Relaxed structures: Fm-3m HoS(100) on I-42d CuAlTe2(001)

5 cells of HoS(100) on 2 of CuAlTe2(001), with [031] along [110]; the film is strained by −1.4% and −1.4% in the plane and +0.5% along its normal. The learned potential PET-MAD placed the film on the substrate, for up to three pairs of terminations. DFT then relaxed up to 6 Å on each side of the interface, with the rest of the substrate held and the rest of the film rigid, and the same atoms of each slab alone.

The interface (14 Al, 14 Cu, 25 Ho, 25 S and 28 Te atoms), relaxed in r2SCAN+rVV10:
106
Lattice="6.0173 6.0173 0 -6.0173 6.0173 0 0 0 48" pbc="T T F"
Te -1.604 4.869 6.638
Te 4.414 4.869 6.638
Cu -2.387 3.642 8.636
Cu 3.63 3.642 8.636
Al -0.543 5.573 8.731
Al 5.474 5.573 8.731
Te -1.598 1.603 9.999
Te -4.499 4.511 9.957
Te 1.518 4.511 9.957
Te -1.598 7.62 9.999
Al 0.026 3.001 11.504
Cu -3.025 6.016 11.456
Cu 2.993 6.016 11.456
Al 0.026 9.018 11.504
Te -1.504 4.566 12.986
Te 4.513 4.566 12.986
Te -4.513 7.468 12.986
Te 1.504 7.468 12.986
Cu 0 0 14.481
Al -3.009 3.009 14.481
Al 3.009 3.009 14.481
Cu 0 6.017 14.481
Te -1.451 1.504 15.976
Te 1.451 4.513 15.976
Te -1.451 7.522 15.976
Te 1.451 10.53 15.976
Cu 0 3.009 17.471
Al -3.009 6.017 17.471
Al 3.009 6.017 17.471
Cu 0 9.026 17.471
Te 1.504 1.558 18.966
Te -1.504 4.459 18.966
Te 1.504 7.575 18.966
Te -1.504 10.477 18.966
Al 0 0 20.461
Cu -3.009 3.009 20.461
Cu 3.009 3.009 20.461
Al 0 6.017 20.461
Te -4.459 4.513 21.956
Te 1.558 4.513 21.956
Te -1.558 7.522 21.956
Te 4.459 7.522 21.956
Cu 2.902 6.087 23.415
Al -0.03 9.083 23.42
Al 0.011 3.052 23.526
Cu -2.987 5.969 23.497
Te 4.335 4.49 24.838
Te 1.293 7.404 24.932
Te -4.319 7.621 24.941
Te -1.624 4.442 25.131
Cu -5.785 5.798 25.631
Al 3.004 8.528 26.649
Cu -0.575 6.504 26.673
Al -2.44 8.611 26.714
Te 1.7 4.742 27.384
Te 1.303 10.506 27.431
Ho -1.447 4.537 28.632
Ho -0.312 8.084 29.025
Ho 3.225 6.74 29.419
Ho 2.096 3.23 29.927
S -0.351 2.004 29.981
S -2.606 6.772 30.046
S -1.487 10.416 30.095
Ho -5.029 5.537 30.161
S 2.186 9.081 30.228
S 0.701 5.733 30.263
Ho -0.283 1.97 32.779
S 2.108 3.194 32.768
Ho -2.713 6.8 32.794
S 3.319 6.786 32.809
Ho -1.489 10.41 32.824
S -1.504 4.381 32.873
S -5.103 5.592 32.857
Ho 0.889 5.597 32.855
S -0.304 8.009 32.867
Ho 2.111 9.202 32.853
S -0.3 1.982 35.601
Ho 2.107 3.185 35.601
Ho -1.503 4.388 35.601
Ho -5.114 5.592 35.601
S 0.903 5.592 35.601
S -2.707 6.795 35.601
Ho 3.31 6.795 35.601
Ho -0.3 7.999 35.601
S 2.107 9.202 35.601
S -1.503 10.406 35.601
S 2.106 3.186 38.318
S -1.504 4.389 38.318
S -5.114 5.593 38.318
S 3.31 6.796 38.318
S -0.3 8 38.318
Ho -0.3 1.982 38.4
Ho 0.903 5.592 38.4
Ho -2.707 6.796 38.4
Ho 2.107 9.203 38.4
Ho -1.504 10.406 38.4
Ho 2.107 3.187 40.96
Ho -1.504 4.39 40.96
Ho -5.114 5.594 40.96
Ho 3.31 6.797 40.96
Ho -0.3 8 40.96
S -0.3 1.983 41.3
S 0.903 5.593 41.3
S -2.707 6.797 41.3
S 2.107 9.204 41.3
S -1.504 10.407 41.3

The strained slab of Fm-3m HoS(100) alone (25 Ho and 25 S atoms), relaxed in r2SCAN+rVV10:
50
Lattice="6.0173 6.0173 0 -6.0173 6.0173 0 0 0 25.6" pbc="T T F"
S -0.308 1.97 7.155
S 0.896 5.58 7.155
S -2.714 6.784 7.155
S 2.099 9.191 7.155
S -1.511 10.394 7.155
Ho 2.099 3.173 7.522
Ho -1.511 4.377 7.522
Ho -5.121 5.58 7.522
Ho 3.303 6.784 7.522
Ho -0.307 7.987 7.522
Ho -0.307 1.97 10.005
Ho 0.896 5.58 10.005
Ho -2.714 6.784 10.005
Ho 2.099 9.191 10.005
Ho -1.511 10.394 10.005
S 2.099 3.173 10.126
S -1.511 4.377 10.126
S -5.121 5.58 10.126
S 3.303 6.784 10.126
S -0.307 7.987 10.126
S -0.307 1.97 12.802
Ho 2.099 3.173 12.802
Ho -1.511 4.377 12.802
Ho -5.121 5.58 12.802
S 0.896 5.58 12.802
S -2.714 6.784 12.802
Ho 3.303 6.784 12.802
Ho -0.307 7.987 12.802
S 2.1 9.191 12.802
S -1.511 10.394 12.802
S 2.099 3.174 15.519
S -1.511 4.378 15.519
S -5.122 5.581 15.519
S 3.302 6.785 15.519
S -0.308 7.988 15.519
Ho -0.308 1.97 15.602
Ho 0.896 5.58 15.602
Ho -2.715 6.784 15.602
Ho 2.099 9.191 15.602
Ho -1.511 10.394 15.602
Ho 2.099 3.175 18.161
Ho -1.511 4.378 18.161
Ho -5.121 5.582 18.161
Ho 3.303 6.785 18.161
Ho -0.308 7.989 18.161
S -0.308 1.971 18.502
S 0.896 5.582 18.502
S -2.715 6.785 18.502
S 2.099 9.192 18.502
S -1.511 10.395 18.502
